Relaxed structures from a DFT study of these cases:
- a Si dangling bond (backed by one Ge, one O and one Si) with added F near the interface of HfO2/SiO2 on Si0.5Ge0.5(001) strained to Si
- a Si dangling bond (backed by one Ge, one O and one Si) near the interface of HfO2/SiO2 on Si0.5Ge0.5(001) strained to Si

They can include metastable forms and reference structures, such as a clean host or a free molecule. Learned potentials proposed many of the starting structures, and made any amorphous part.

A periodic cell (FGe40H4Hf33O130Si82, charge -1), relaxed in r2SCAN:
290
Lattice="10.8885 0 0 0 10.8885 0 1.0953 -0.3708 38.3968" pbc="T T T"
O 8.303 8.107 0.019
Si 9.45 9.257 0.141
Si 4.025 3.848 0.158
Si 1.958 7.04 0.25
Si 4.026 9.418 0.229
Si 1.594 1.729 0.261
Si 7.204 6.954 0.342
Si 7.473 1.793 0.435
Si 9.106 3.6 0.437
Si 0.189 8.096 1.441
Si 2.824 0.08 1.488
Si 5.63 2.736 1.539
Ge 5.593 8.205 1.528
Si 8.465 0.025 1.571
Si 3.015 5.47 1.576
Ge 0.073 2.785 1.665
Si 8.294 5.398 1.676
Si 4.24 1.368 2.911
Si 9.745 6.776 2.938
Ge 1.529 9.512 2.881
Ge 7.005 9.58 2.944
Ge 1.542 4.181 2.984
Ge 4.31 6.817 3.028
Ge 9.752 1.304 3.096
Ge 6.908 4.08 3.06
Si 5.578 0.01 4.339
Si 2.91 2.734 4.314
Si 2.91 8.209 4.337
Si 8.37 8.151 4.306
Si 8.348 2.72 4.392
Si 0.159 5.484 4.407
Ge 5.612 5.459 4.511
Ge 0.248 10.829 4.458
Ge 6.991 1.338 5.741
Ge 1.568 6.841 5.75
Ge 1.604 1.401 5.816
Ge 4.175 4.064 5.828
Si 9.693 4.087 5.769
Ge 7.048 6.858 5.836
Si 4.261 9.528 5.757
Ge 9.668 9.485 5.798
Si 2.937 -0.027 7.18
Si 8.348 0.009 7.176
Ge 5.631 2.681 7.187
Si 11.001 2.715 7.168
Si 8.389 5.436 7.205
Si 2.858 5.496 7.211
Ge 11.07 8.148 7.217
Si 5.6 8.196 7.197
Ge 4.262 1.29 8.62
Si 9.685 1.345 8.58
Ge 1.437 4.104 8.557
Ge 6.999 4.107 8.613
Si 4.265 6.829 8.596
Ge 7.022 9.531 8.59
Ge 1.547 9.554 8.616
Ge 9.681 6.812 8.655
F 4.13 4.028 8.84
Si 3.078 2.955 9.851
Ge 5.678 -0.004 10.05
Si 11.037 0.024 9.993
Si 8.346 2.702 9.978
Si 5.601 5.466 10.032
Si 2.945 8.186 9.985
Si 8.372 8.222 10.046
Ge 11.042 5.444 10.073
Ge 1.642 1.467 11.155
Ge 9.618 4.062 11.437
Ge 1.597 6.846 11.43
Ge 6.993 6.826 11.398
Ge 4.294 9.517 11.438
Si 9.707 9.568 11.446
Ge 7.026 1.399 11.502
Si 4.321 4.14 11.546
Si 2.916 0.124 12.628
Ge 11.084 2.627 12.678
Si 8.31 5.482 12.834
Si 11.068 8.199 12.806
Si 8.345 -0.033 12.917
Si 5.638 2.753 12.925
Si 2.974 5.526 12.867
Ge 5.68 8.176 12.924
Ge 1.541 4.075 14.029
Ge 1.631 9.63 14.038
Si 4.245 1.314 14.168
Si 9.707 6.831 14.179
Ge 9.762 1.31 14.251
Ge 6.987 4.136 14.339
Ge 4.212 6.897 14.401
Ge 7.035 9.542 14.485
Si 2.639 2.513 15.375
Si 10.908 5.231 15.369
Si 0.549 0.202 15.518
Si 8.726 2.997 15.505
Si 3.275 8.809 15.539
Si 5.058 10.454 15.536
Si 5.852 5.785 15.661
Si 8.261 7.847 15.768
O 1.572 1.406 15.952
O 9.832 4.122 16.003
O 7.058 6.796 16.107
H 0.778 5.881 16.462
O 3.109 3.304 16.728
O 8.184 2.222 16.845
H 5.295 0.048 16.929
O 11.207 10.282 16.939
O 2.501 8.69 17.02
O 5.141 5.421 17.085
O 8.952 8.074 17.262
Si 1.296 9.375 17.877
Si 7.887 2.725 18.345
Si 2.623 3.369 18.265
O 6.501 3.558 18.284
O 10.057 5.907 18.345
O 1.099 3.968 18.392
Si 5.329 4.653 18.475
Si 9.814 7.5 18.513
O 11.248 8.246 18.568
O 2.706 1.889 18.895
O 9.258 3.462 18.851
O 3.843 4.2 18.977
Si 10.538 4.484 18.968
O 1.975 10.25 19.065
O 7.491 1.494 19.295
O 5.945 5.59 19.651
Si 2.093 0.765 19.857
O 9.027 7.746 19.952
O 0.597 1.302 20.232
O 6.701 10.072 20.317
O 10.772 4.726 20.547
Si 7.566 0.549 20.583
O 9.16 0.257 20.785
Si 6.411 5.187 21.146
O 2.961 0.597 21.211
Si 10.422 1.041 21.39
O 7.859 4.536 21.415
Si 9.226 7.992 21.543
Hf 6.031 8.797 21.636
O 5.316 4.148 21.784
O 6.409 6.659 21.857
O 10.394 8.953 21.919
O 7.104 1.216 21.975
O 3.287 5.759 21.996
Hf 9.754 4.47 22.145
O 10.058 2.42 22.243
O 4.178 8.234 22.22
O 9.354 6.582 22.403
O 7.887 8.569 22.381
O 2.872 3.149 22.508
Si 3.917 4.366 22.527
O 1.579 7.695 22.482
O 11.079 0.284 22.669
Si 3.043 7.186 22.701
O 5.429 10.273 22.904
Hf 3.171 1.037 23.119
O 11.321 4.819 23.476
Hf 0.721 9.235 23.451
O 2.614 9.956 23.618
Hf 7.615 6.636 23.66
Hf 6.606 0.851 23.86
O 4.93 1.958 23.911
O 1.616 1.814 24.071
O 6.5 5.009 24.15
O 3.868 4.602 24.185
Hf 10.462 1.541 24.289
O 8.435 1.981 24.338
O 8.889 4.869 24.283
O 3.375 7.207 24.377
O 5.912 7.616 24.376
Hf 4.47 9.193 24.45
Hf 1.872 3.829 24.503
O 11.492 7.829 24.989
Hf 10.459 6.034 25.062
O 8.761 7.456 25.116
O 10.659 10.599 25.061
O 6.249 10.149 25.219
Hf 7.533 3.608 25.338
Hf 5.071 5.925 25.313
O 3.745 0.338 25.386
O 11.025 3.076 25.588
O 1.408 5.481 25.797
O 6.608 1.672 25.874
Hf 4.571 2.199 26.047
O 2.745 3.01 26.228
O 5.618 4.012 26.259
Hf 2.186 7.318 26.337
O 3.745 8.774 26.356
O 6.73 6.271 26.651
O 3.789 6.025 26.835
O 9.818 5.996 26.936
O 8.629 9.77 26.851
Hf 6.844 -0.244 27.083
Hf 8.327 7.586 27.11
Hf 10.549 10.417 27.116
O 1.482 0.773 27.17
O 8.026 3.757 27.231
O 1.309 9.119 27.195
Hf 3.048 10.473 27.23
O 9.951 1.45 27.357
Hf 0.967 2.713 27.485
O 4.721 0.887 27.677
O 6.518 8.816 27.88
Hf 6.539 4.913 28.217
O 10 7.947 28.346
O 1.977 6.906 28.398
O 7.295 1.133 28.516
O 10.418 3.913 28.525
O 2.268 3.792 28.642
Hf 8.906 2.494 28.703
O 4.933 3.667 28.778
Hf 3.408 5.471 28.819
O 8.051 6.172 28.873
Hf 9.983 5.852 29.078
O 5.254 6.386 29.172
O 2.797 9.724 29.193
O 10.647 10.334 29.198
Hf 0.86 8.51 29.306
Hf 5.627 1.88 29.53
O 0.952 1.866 29.664
O 7.328 3.468 29.726
Hf 5.791 8.326 29.712
O 5.442 10.487 29.985
O 3.756 1.507 30.212
O 11.098 6.932 30.434
Hf 2.384 2.968 30.522
O 9.309 1.881 30.594
O 2.935 5.11 30.703
O 7.408 8.199 30.686
Hf 3.639 10.364 30.845
Hf 10.927 0.488 30.909
O 9.563 4.669 31.051
O 4.427 8.468 31.205
O 0.937 9.358 31.212
O 5.872 2.51 31.557
Hf 7.955 3.244 31.72
O 1.973 0.854 31.915
O 1.077 3.685 31.967
Si 10.598 4.5 32.272
Si 7.735 8.396 32.257
O 3.521 3.375 32.391
O 7.095 4.929 32.387
O 9.195 7.831 32.517
Hf 11.188 7.866 32.474
O 9.903 0.092 32.594
O 2.415 7.209 32.578
O 7.488 9.944 32.625
Si 4.854 2.599 32.836
Hf 2.535 5.18 32.785
O 7.822 1.696 32.933
O 11.257 5.808 32.941
O 3.234 9.833 33.013
O 6.521 7.586 33.071
Si 8.428 0.241 33.24
O 4.287 1.109 33.188
Si 2.771 0.472 33.307
O 4.745 5.94 33.254
Hf 4.076 7.947 33.284
O 9.773 3.576 33.36
Si 6.395 5.932 33.409
O 5.46 3.318 34.166
O 11.206 8.724 34.254
O 1.94 0.773 34.617
O 2.463 5.194 34.739
O 7.203 5.832 34.818
O 8.277 0.062 34.859
Si 9.996 3.426 35.032
O 3.435 7.607 35.132
O 11.522 2.872 35.362
O 9.663 4.913 35.55
O 9.272 7.462 35.549
O 3.498 2.538 35.621
O 8.791 2.507 35.55
Si 5.126 2.796 35.699
Si 10.768 8.136 35.691
O 6.204 1.559 35.816
Si 1.971 1.948 35.75
Si 8.509 6.05 35.781
Si 2.458 6.445 35.767
Si 7.817 1.237 35.874
O 11.836 6.969 36.025
O 5.461 3.794 36.941
O 10.833 9.208 36.934
O 1.882 1.243 37.199
O 2.873 5.875 37.226
O 7.904 5.946 37.277
O 8.154 0.779 37.368
H 5.723 9.591 37.376
H 10.655 3.633 37.487
O 3.999 7.929 38.196
O 3.939 2.362 38.358

A periodic cell (FGe40H4Hf33O130Si82, net moment 1 μB), relaxed in r2SCAN:
290
Lattice="10.8885 0 0 0 10.8885 0 1.0953 -0.3708 38.3968" pbc="T T T"
O 8.304 8.105 0.039
Si 4.025 3.846 0.148
Si 9.451 9.254 0.13
Si 1.959 7.035 0.236
Si 4.029 9.418 0.219
Si 1.591 1.724 0.252
Si 7.205 6.948 0.332
Si 7.473 1.789 0.423
Si 9.109 3.599 0.431
Si 0.191 8.092 1.433
Si 2.825 0.078 1.483
Si 5.631 2.734 1.533
Ge 5.594 8.202 1.522
Si 8.465 0.023 1.564
Si 3.013 5.466 1.57
Ge 0.072 2.782 1.662
Si 8.295 5.393 1.674
Si 4.241 1.366 2.903
Si 9.747 6.774 2.927
Ge 1.527 9.509 2.869
Ge 7.005 9.577 2.934
Ge 1.542 4.178 2.976
Ge 4.307 6.817 3.015
Ge 9.749 1.303 3.088
Ge 6.905 4.078 3.052
Si 5.577 0.006 4.332
Si 2.91 2.731 4.311
Si 8.369 8.148 4.3
Si 2.908 8.209 4.335
Si 8.346 2.719 4.393
Si 0.155 5.48 4.401
Ge 5.608 5.46 4.506
Ge 0.247 10.827 4.453
Ge 6.989 1.332 5.733
Ge 1.566 6.836 5.738
Si 4.262 9.527 5.748
Ge 1.602 1.397 5.809
Ge 4.175 4.066 5.819
Si 9.693 4.086 5.764
Ge 7.046 6.855 5.827
Ge 9.668 9.484 5.787
Si 2.936 -0.032 7.179
Si 8.347 0.006 7.179
Ge 5.633 2.679 7.186
Si 10.999 2.712 7.168
Si 8.385 5.431 7.205
Si 2.855 5.496 7.211
Ge 11.071 8.148 7.216
Si 5.598 8.192 7.196
Ge 1.437 4.102 8.55
Ge 4.263 1.288 8.608
Si 9.685 1.343 8.576
Ge 6.997 4.104 8.612
Si 4.267 6.825 8.592
Ge 9.68 6.811 8.643
Ge 7.02 9.524 8.584
Ge 1.547 9.551 8.613
F 4.126 4.022 8.859
Si 3.079 2.954 9.866
Si 11.036 0.021 9.996
Si 8.346 2.697 9.986
Si 5.601 5.463 10.041
Si 2.944 8.182 9.989
Ge 5.68 -0.003 10.058
Ge 11.046 5.446 10.08
Si 8.374 8.219 10.056
Ge 1.643 1.462 11.151
Ge 9.619 4.066 11.432
Ge 1.598 6.846 11.433
Ge 6.994 6.823 11.398
Ge 4.296 9.513 11.433
Si 9.708 9.568 11.448
Ge 7.026 1.398 11.509
Si 4.323 4.139 11.556
Si 2.915 0.124 12.645
Ge 11.088 2.626 12.691
Si 11.068 8.197 12.814
Si 8.345 -0.037 12.926
Si 5.641 2.753 12.938
Si 2.974 5.527 12.877
Si 8.309 5.479 12.856
Ge 5.684 8.178 12.937
Ge 1.542 4.077 14.033
Ge 1.631 9.624 14.041
Si 4.247 1.315 14.177
Si 9.711 6.83 14.186
Ge 9.764 1.307 14.251
Ge 6.986 4.13 14.355
Ge 4.21 6.902 14.403
Ge 7.038 9.542 14.494
Si 2.639 2.517 15.39
Si 10.912 5.23 15.382
Si 0.55 0.198 15.53
Si 8.728 2.987 15.524
Si 5.063 10.459 15.547
Si 3.273 8.812 15.553
Si 5.848 5.787 15.678
Si 8.268 7.845 15.784
O 1.571 1.405 15.945
O 9.835 4.117 15.995
O 7.062 6.794 16.099
H 0.787 5.879 16.47
O 3.104 3.311 16.733
H 5.31 0.051 16.938
O 8.198 2.204 16.855
O 11.209 10.274 16.939
O 2.499 8.69 17.023
O 5.126 5.439 17.092
O 8.958 8.075 17.266
Si 1.297 9.374 17.894
O 6.508 3.574 18.232
Si 2.622 3.37 18.279
O 10.06 5.905 18.334
Si 7.884 2.729 18.353
O 1.099 3.972 18.392
Si 5.333 4.656 18.479
Si 9.815 7.495 18.527
O 11.25 8.241 18.569
O 9.259 3.465 18.844
O 2.706 1.885 18.889
O 3.849 4.197 18.978
Si 10.539 4.487 18.981
O 1.979 10.255 19.065
O 7.46 1.516 19.308
O 5.959 5.583 19.648
Si 2.097 0.769 19.869
O 9.023 7.742 19.952
O 0.601 1.306 20.233
O 6.698 10.077 20.315
Si 7.561 0.553 20.588
O 10.772 4.735 20.551
O 9.16 0.273 20.758
O 2.968 0.599 21.213
Si 6.416 5.191 21.154
Si 10.417 1.047 21.388
O 7.863 4.535 21.41
Si 9.226 7.997 21.547
Hf 6.03 8.807 21.646
O 5.318 4.153 21.782
O 6.416 6.666 21.852
O 10.401 8.957 21.9
O 7.111 1.213 21.984
O 3.288 5.761 21.992
O 10.056 2.426 22.238
Hf 9.753 4.474 22.157
O 4.177 8.237 22.209
O 9.352 6.587 22.403
O 7.891 8.58 22.383
O 2.877 3.149 22.507
Si 3.919 4.369 22.529
O 1.579 7.698 22.476
O 11.064 0.284 22.666
Si 3.044 7.189 22.697
O 5.421 10.284 22.907
Hf 3.178 1.04 23.128
Hf 0.72 9.236 23.447
O 11.324 4.824 23.475
O 2.61 9.958 23.616
Hf 7.616 6.646 23.665
Hf 6.607 0.854 23.87
O 4.934 1.967 23.917
O 1.614 1.815 24.065
O 6.501 5.017 24.146
O 3.868 4.608 24.185
Hf 10.46 1.541 24.29
O 8.435 1.986 24.338
O 8.891 4.872 24.278
O 3.376 7.213 24.373
O 5.911 7.625 24.369
Hf 1.873 3.831 24.503
Hf 4.466 9.198 24.453
O 11.493 7.83 24.984
Hf 10.461 6.036 25.064
O 8.764 7.461 25.117
O 10.66 10.6 25.059
O 6.247 10.151 25.222
Hf 7.533 3.613 25.338
Hf 5.071 5.931 25.31
O 3.743 0.342 25.381
O 11.025 3.08 25.585
O 1.41 5.483 25.797
O 6.609 1.675 25.879
Hf 4.572 2.205 26.053
O 2.745 3.011 26.226
O 5.618 4.017 26.255
Hf 2.185 7.321 26.335
O 3.744 8.777 26.356
O 6.731 6.274 26.647
O 3.79 6.029 26.833
O 9.818 5.996 26.937
O 8.628 9.771 26.851
Hf 6.843 -0.245 27.087
Hf 8.326 7.589 27.111
Hf 10.547 10.42 27.113
O 1.48 0.776 27.169
O 8.026 3.759 27.23
O 1.307 9.12 27.193
Hf 3.045 10.476 27.228
O 9.949 1.453 27.352
Hf 0.965 2.715 27.481
O 4.719 0.886 27.677
O 6.521 8.811 27.88
Hf 6.537 4.914 28.214
O 9.999 7.946 28.347
O 1.973 6.905 28.395
O 7.294 1.131 28.518
O 10.417 3.913 28.526
O 2.267 3.791 28.641
Hf 8.904 2.494 28.699
O 4.931 3.662 28.769
Hf 3.404 5.471 28.814
O 8.048 6.172 28.873
Hf 9.98 5.852 29.076
O 5.251 6.383 29.171
O 2.794 9.722 29.19
O 10.645 10.334 29.196
Hf 0.859 8.511 29.301
Hf 5.625 1.88 29.526
O 0.95 1.865 29.665
O 7.324 3.468 29.724
Hf 5.792 8.322 29.71
O 5.438 10.479 29.979
O 3.756 1.504 30.215
O 11.095 6.933 30.436
Hf 2.383 2.966 30.519
O 9.305 1.881 30.594
O 2.935 5.109 30.701
O 7.407 8.197 30.687
Hf 3.636 10.36 30.839
Hf 10.924 0.488 30.905
O 9.559 4.667 31.054
O 4.426 8.464 31.205
O 0.938 9.358 31.21
O 5.872 2.506 31.557
Hf 7.952 3.241 31.715
O 1.971 0.854 31.916
O 1.077 3.686 31.965
Si 10.598 4.499 32.271
Si 7.732 8.398 32.257
O 3.52 3.374 32.391
O 7.095 4.926 32.389
O 9.192 7.835 32.525
Hf 11.184 7.864 32.463
O 9.902 0.09 32.594
O 2.413 7.209 32.578
O 7.483 9.946 32.625
Si 4.853 2.598 32.832
Hf 2.533 5.18 32.775
O 7.823 1.699 32.943
O 11.254 5.808 32.941
O 3.235 9.833 33.013
O 6.519 7.586 33.072
Si 8.427 0.241 33.236
O 4.285 1.112 33.2
Si 2.771 0.471 33.304
O 4.743 5.938 33.255
Hf 4.076 7.947 33.275
O 9.777 3.573 33.363
Si 6.393 5.933 33.405
O 5.458 3.318 34.165
O 11.212 8.717 34.254
O 1.941 0.77 34.618
O 2.458 5.189 34.737
O 7.201 5.832 34.819
O 8.278 0.058 34.859
Si 9.996 3.424 35.027
O 3.436 7.606 35.134
O 11.52 2.87 35.374
O 3.499 2.536 35.637
O 8.796 2.505 35.563
O 9.664 4.909 35.557
O 9.274 7.459 35.56
Si 1.97 1.946 35.745
Si 5.126 2.793 35.691
Si 10.772 8.131 35.684
O 6.205 1.56 35.824
Si 8.509 6.045 35.772
Si 2.459 6.443 35.756
Si 7.818 1.236 35.865
O 11.84 6.971 36.043
O 5.459 3.79 36.941
O 10.829 9.206 36.933
O 1.879 1.241 37.201
O 2.879 5.869 37.22
O 7.905 5.942 37.276
O 8.15 0.773 37.367
H 5.727 9.592 37.371
H 10.668 3.648 37.491
O 4.002 7.928 38.204
O 3.938 2.36 38.379

A periodic cell (FGe40H4Hf33O130Si82, charge -1), relaxed in r2SCAN:
290
Lattice="10.8885 0 0 0 10.8885 0 1.0953 -0.3708 38.3968" pbc="T T T"
O 8.309 8.122 0.024
Si 9.457 9.272 0.142
Si 4.027 3.863 0.162
Si 1.97 7.051 0.242
Si 4.033 9.429 0.215
Si 1.592 1.74 0.268
Si 7.205 6.973 0.345
Si 7.479 1.811 0.427
Si 9.11 3.616 0.428
Si 0.206 8.11 1.431
Si 2.826 0.081 1.479
Si 5.641 2.756 1.534
Ge 5.596 8.23 1.531
Si 8.47 0.047 1.569
Si 3.017 5.487 1.58
Ge 0.066 2.798 1.671
Si 8.297 5.41 1.669
Si 4.249 1.377 2.884
Si 9.76 6.787 2.913
Ge 1.538 9.516 2.889
Ge 7.017 9.603 2.942
Ge 1.546 4.19 2.981
Ge 4.316 6.837 3.03
Ge 9.743 1.322 3.113
Ge 6.916 4.098 3.067
Si 5.582 0.041 4.327
Si 2.913 2.725 4.287
Si 8.399 8.167 4.274
Si 8.346 2.739 4.425
Si 0.149 5.488 4.396
Si 2.919 8.222 4.364
Ge 5.626 5.491 4.513
Ge 0.251 10.842 4.457
Ge 1.524 6.855 5.748
Ge 1.607 1.416 5.808
Ge 6.965 1.363 5.772
Ge 4.143 4.08 5.794
Si 9.71 4.104 5.802
Ge 7.074 6.922 5.819
Ge 9.664 9.505 5.789
Si 4.261 9.597 5.759
Si 2.936 0.025 7.202
Si 8.355 0.031 7.176
Ge 5.613 2.748 7.201
Si 11.046 2.727 7.193
Si 8.38 5.449 7.212
Si 2.808 5.494 7.184
Ge 11.062 8.178 7.225
Si 5.616 8.295 7.173
F 5.483 5.648 7.423
Si 4.412 6.676 8.457
Si 9.727 1.33 8.574
Ge 4.27 1.379 8.638
Ge 1.523 4.102 8.59
Ge 1.61 9.518 8.623
Ge 7.027 9.573 8.599
Ge 7.032 4.071 8.668
Ge 9.697 6.799 8.653
Si 3.035 8.076 9.906
Si 11.035 -0.05 9.966
Si 8.385 2.648 9.995
Si 2.95 2.812 10.001
Si 8.349 8.193 10.038
Ge 5.67 0.026 10.06
Si 5.617 5.417 10.088
Ge 11.078 5.442 10.083
Ge 1.559 1.361 11.243
Ge 9.634 4.056 11.427
Ge 6.988 6.803 11.433
Ge 1.625 6.866 11.413
Ge 4.283 9.483 11.391
Si 9.693 9.527 11.45
Ge 7.046 1.375 11.522
Si 4.301 4.092 11.498
Si 2.938 0.069 12.647
Ge 11.063 2.632 12.718
Si 2.97 5.504 12.835
Si 8.323 5.46 12.843
Si 11.072 8.173 12.805
Si 8.346 -0.067 12.93
Si 5.631 2.723 12.907
Ge 5.668 8.179 12.919
Ge 1.561 4.062 14.039
Ge 1.624 9.6 14.049
Si 4.254 1.286 14.173
Si 9.717 6.81 14.185
Ge 9.755 1.28 14.267
Ge 6.974 4.113 14.328
Ge 4.215 6.868 14.383
Ge 7.036 9.513 14.495
Si 2.651 2.491 15.381
Si 10.911 5.208 15.372
Si 0.554 0.184 15.526
Si 8.713 2.974 15.504
Si 3.272 8.774 15.541
Si 5.058 10.42 15.541
Si 5.852 5.765 15.658
Si 8.264 7.82 15.772
O 1.576 1.39 15.951
O 9.824 4.099 15.988
O 7.065 6.764 16.109
H 0.776 5.847 16.475
O 3.116 3.283 16.733
H 5.283 0.015 16.936
O 8.174 2.211 16.85
O 11.214 10.267 16.948
O 2.503 8.668 17.027
O 5.133 5.409 17.081
O 8.954 8.057 17.264
Si 1.302 9.358 17.886
Si 2.627 3.354 18.27
O 6.506 3.563 18.287
O 10.059 5.893 18.346
Si 7.885 2.72 18.35
O 1.102 3.953 18.394
Si 5.327 4.65 18.476
Si 9.816 7.486 18.517
O 11.25 8.231 18.573
O 2.711 1.875 18.899
O 9.263 3.448 18.851
O 3.844 4.19 18.98
Si 10.543 4.472 18.973
O 1.982 10.235 19.071
O 7.481 1.493 19.301
O 5.939 5.592 19.65
Si 2.097 0.752 19.863
O 9.027 7.736 19.953
O 0.6 1.29 20.233
O 6.699 10.07 20.32
Si 7.565 0.545 20.587
O 10.776 4.717 20.55
O 9.16 0.256 20.781
Si 6.411 5.19 21.145
O 2.963 0.589 21.218
Si 10.421 1.038 21.39
O 7.86 4.538 21.409
Si 9.228 7.99 21.544
Hf 6.031 8.797 21.643
O 5.318 4.15 21.784
O 6.411 6.66 21.856
O 10.397 8.952 21.914
O 7.107 1.211 21.98
O 3.287 5.759 21.997
Hf 9.753 4.468 22.147
O 10.057 2.418 22.241
O 4.177 8.235 22.217
O 9.355 6.581 22.405
O 7.89 8.569 22.382
O 2.876 3.147 22.509
Si 3.919 4.366 22.529
O 1.578 7.694 22.484
O 11.073 0.282 22.672
Si 3.044 7.186 22.701
O 5.427 10.276 22.908
Hf 3.174 1.037 23.125
O 11.32 4.817 23.476
Hf 0.72 9.235 23.452
O 2.612 9.955 23.622
Hf 7.617 6.638 23.661
Hf 6.607 0.852 23.865
O 4.933 1.962 23.914
O 1.615 1.815 24.069
O 6.5 5.012 24.149
O 3.868 4.604 24.186
Hf 10.461 1.541 24.29
O 8.435 1.984 24.339
O 8.889 4.87 24.283
O 3.377 7.209 24.377
O 5.912 7.62 24.372
Hf 1.872 3.83 24.504
Hf 4.469 9.195 24.453
O 11.492 7.831 24.99
Hf 10.459 6.035 25.063
O 8.762 7.459 25.116
O 10.658 10.601 25.063
O 6.247 10.151 25.223
Hf 7.533 3.611 25.34
Hf 5.071 5.928 25.312
O 3.744 0.342 25.385
O 11.026 3.077 25.589
O 1.409 5.483 25.796
O 6.609 1.675 25.877
Hf 4.572 2.203 26.051
O 2.746 3.011 26.229
O 5.618 4.016 26.259
Hf 2.186 7.321 26.338
O 3.744 8.777 26.358
O 6.73 6.275 26.65
O 3.79 6.028 26.834
O 9.819 5.999 26.936
O 8.627 9.774 26.852
Hf 6.842 -0.24 27.088
Hf 8.327 7.591 27.111
Hf 10.548 10.42 27.119
O 1.481 0.776 27.171
O 8.027 3.762 27.231
O 1.309 9.122 27.195
Hf 3.046 10.476 27.231
O 9.95 1.453 27.359
Hf 0.967 2.716 27.487
O 4.721 0.889 27.678
O 6.518 8.818 27.881
Hf 6.539 4.918 28.218
O 10.001 7.952 28.344
O 1.977 6.909 28.398
O 7.295 1.138 28.519
O 10.419 3.917 28.525
O 2.269 3.796 28.642
Hf 8.906 2.499 28.705
O 4.934 3.67 28.775
Hf 3.408 5.474 28.819
O 8.051 6.178 28.872
Hf 9.983 5.857 29.079
O 5.254 6.389 29.172
O 2.797 9.729 29.193
O 10.647 10.338 29.2
Hf 0.861 8.515 29.307
Hf 5.628 1.885 29.534
O 0.953 1.87 29.664
O 7.328 3.475 29.727
Hf 5.79 8.329 29.713
O 5.442 10.492 29.986
O 3.756 1.513 30.213
O 11.098 6.938 30.434
Hf 2.383 2.974 30.524
O 9.31 1.888 30.595
O 2.936 5.114 30.702
O 7.407 8.202 30.687
Hf 3.638 10.369 30.846
Hf 10.928 0.494 30.911
O 9.562 4.677 31.05
O 4.425 8.473 31.204
O 0.939 9.365 31.213
O 5.871 2.519 31.558
Hf 7.955 3.252 31.722
O 1.972 0.862 31.917
O 1.075 3.694 31.965
Si 10.598 4.509 32.272
Si 7.734 8.402 32.258
O 3.52 3.381 32.392
O 7.094 4.937 32.388
O 9.195 7.84 32.517
Hf 11.188 7.874 32.477
O 9.902 0.097 32.594
O 2.415 7.217 32.577
O 7.487 9.952 32.622
Si 4.854 2.608 32.838
Hf 2.535 5.188 32.785
O 7.821 1.702 32.931
O 11.256 5.817 32.941
O 3.234 9.841 33.013
O 6.52 7.593 33.071
Si 8.427 0.247 33.239
O 4.287 1.116 33.189
Si 2.772 0.48 33.309
O 4.744 5.947 33.255
Hf 4.076 7.954 33.285
O 9.771 3.586 33.36
Si 6.394 5.94 33.411
O 5.459 3.328 34.166
O 11.208 8.733 34.255
O 1.942 0.78 34.62
O 2.461 5.201 34.737
O 7.203 5.841 34.819
O 8.274 0.069 34.857
Si 9.995 3.436 35.033
O 3.433 7.614 35.13
O 11.522 2.881 35.358
O 8.791 2.514 35.547
O 9.273 7.473 35.547
O 3.499 2.547 35.622
O 9.661 4.922 35.552
Si 5.126 2.806 35.701
Si 10.769 8.146 35.692
O 6.205 1.569 35.816
Si 1.971 1.958 35.752
Si 8.509 6.061 35.783
Si 2.457 6.451 35.767
Si 7.817 1.245 35.872
O 11.835 6.978 36.024
O 5.459 3.803 36.942
O 10.836 9.219 36.933
O 1.882 1.258 37.204
O 2.874 5.879 37.222
O 7.902 5.967 37.279
O 8.157 0.786 37.366
H 5.73 9.607 37.365
H 10.671 3.643 37.48
O 4.023 7.926 38.176
O 3.936 2.377 38.37
